Relaxed structures: R-3c NdAlO3(01-12) on Fm-3m KF(100)

1 cell of NdAlO3(01-12) on 2 of KF(100), with [2-1-10] along [001]; the film is strained by +0.0% and −0.8% in the plane and +0.4% along its normal. The learned potential PET-MAD placed the film on the substrate, for up to three pairs of terminations. DFT then relaxed up to 6 Å on each side of the interface, with the rest of the substrate held and the rest of the film rigid, and the same atoms of each slab alone.

The interface (10 Al, 14 F, 14 K, 10 Nd and 30 O atoms), relaxed in r2SCAN+rVV10:
78
Lattice="3.7311 3.7311 0 -3.7311 3.7311 0 0 0 51.2" pbc="T T F"
K 0 0 6.764
K 0 3.731 6.764
F -1.866 5.595 6.787
F 1.865 5.595 6.787
F 0.004 0.005 9.398
K -1.856 1.873 9.411
F 0.004 3.736 9.398
K -1.856 5.604 9.411
K 0 0 12.054
F -1.866 1.866 12.054
F 1.866 1.866 12.054
K 0 3.731 12.054
F 0 0 14.692
K -1.866 1.866 14.692
K 1.866 1.866 14.692
F 0 3.731 14.692
K 0 0 17.331
F -1.866 1.866 17.331
F 1.866 1.866 17.331
K 0 3.731 17.331
K -1.849 5.601 19.939
K -1.845 1.874 20.014
F -3.714 3.736 20.029
F 0.021 3.739 19.976
F -1.831 5.601 22.423
K -3.699 3.733 22.676
K 0.064 3.766 22.83
F -1.813 1.889 23.234
O -0.052 3.599 25.334
Nd -1.641 2.035 25.671
Al 0.158 3.874 27.123
O 2.062 3.9 27.136
O 0.213 5.78 27.05
O -1.769 3.818 27.402
O 0.088 1.937 27.46
Al -3.61 3.811 27.469
O 0.24 4.062 29.101
Nd -1.734 5.671 29.06
Nd -1.714 1.962 29.19
O -0.018 7.356 29.225
O 0.29 1.988 30.797
O -1.741 3.688 30.914
Al 0.123 3.854 31.023
Al 0.118 0.12 31.062
O 1.978 4.013 31.168
O -0.033 5.716 31.252
O 0.211 0.357 32.915
Nd -1.76 1.998 32.916
Nd 1.974 2.012 32.924
O 0.001 3.652 32.925
O 0.249 5.756 34.591
O 1.966 3.729 34.673
Al 0.092 0.154 34.8
Al 0.093 3.885 34.8
O -1.781 4.041 34.926
O -0.062 2.013 35.011
Nd -1.786 2.04 36.683
Nd 1.943 2.026 36.675
O 0.183 4.117 36.674
O -0.028 7.412 36.684
O 0.22 2.054 38.35
O -1.793 3.757 38.431
Al 0.064 0.183 38.559
Al 0.064 3.913 38.559
O 1.934 4.04 38.674
O -0.07 5.771 38.764
O 0.18 0.354 40.408
Nd -1.823 2.06 40.449
O -0.032 3.755 40.517
Nd 1.946 2.091 40.564
Al 0.081 0.225 42.193
O 1.965 3.938 42.293
O 0.123 5.827 42.253
O -1.864 3.877 42.52
Al 0.016 3.873 42.532
O -0.042 1.996 42.566
Nd 1.774 5.65 44.068
O 0.271 4.167 44.336

The strained slab of R-3c NdAlO3(01-12) alone (10 Al, 10 Nd and 30 O atoms), relaxed in r2SCAN+rVV10:
50
Lattice="3.7311 3.7311 0 -3.7311 3.7311 0 0 0 33.6" pbc="T T F"
O -0.04 3.574 7.335
Nd -1.577 2.054 7.684
Al 0.203 3.878 9.114
O 2.1 3.897 9.136
O 0.263 5.773 9.057
O -1.733 3.81 9.403
O 0.117 1.929 9.458
Al -3.576 3.802 9.469
O 0.276 4.054 11.103
Nd -1.699 5.663 11.063
Nd -1.68 1.955 11.193
O 0.016 7.35 11.226
O 0.326 1.981 12.799
O -1.706 3.682 12.915
Al 0.158 3.847 13.023
Al -3.579 3.844 13.063
O 2.013 4.006 13.168
O 0.001 5.708 13.252
O 0.246 0.35 14.915
Nd -1.725 1.991 14.917
O 0.036 3.645 14.925
Nd -1.723 5.736 14.924
O 0.283 5.749 16.591
O 2.001 3.722 16.673
Al 0.127 0.147 16.8
Al 0.127 3.878 16.8
O -1.747 4.034 16.927
O -0.028 2.006 17.011
Nd -1.751 2.033 18.683
Nd 1.978 2.019 18.676
O 0.217 4.109 18.674
O 0.007 7.404 18.684
O 0.255 2.047 20.35
O -1.759 3.75 20.432
Al 0.099 0.175 20.559
Al 0.098 3.906 20.559
O 1.968 4.032 20.675
O -0.036 5.764 20.765
O 0.214 0.347 22.409
Nd -1.788 2.053 22.449
O 0.002 3.748 22.518
Nd 1.981 2.084 22.565
Al 0.116 0.218 24.193
O 1.999 3.93 24.293
O 0.158 5.82 24.253
O -1.829 3.869 24.521
Al 0.05 3.866 24.533
O -0.008 1.989 24.566
Nd 1.808 5.643 26.069
O 0.305 4.16 26.337
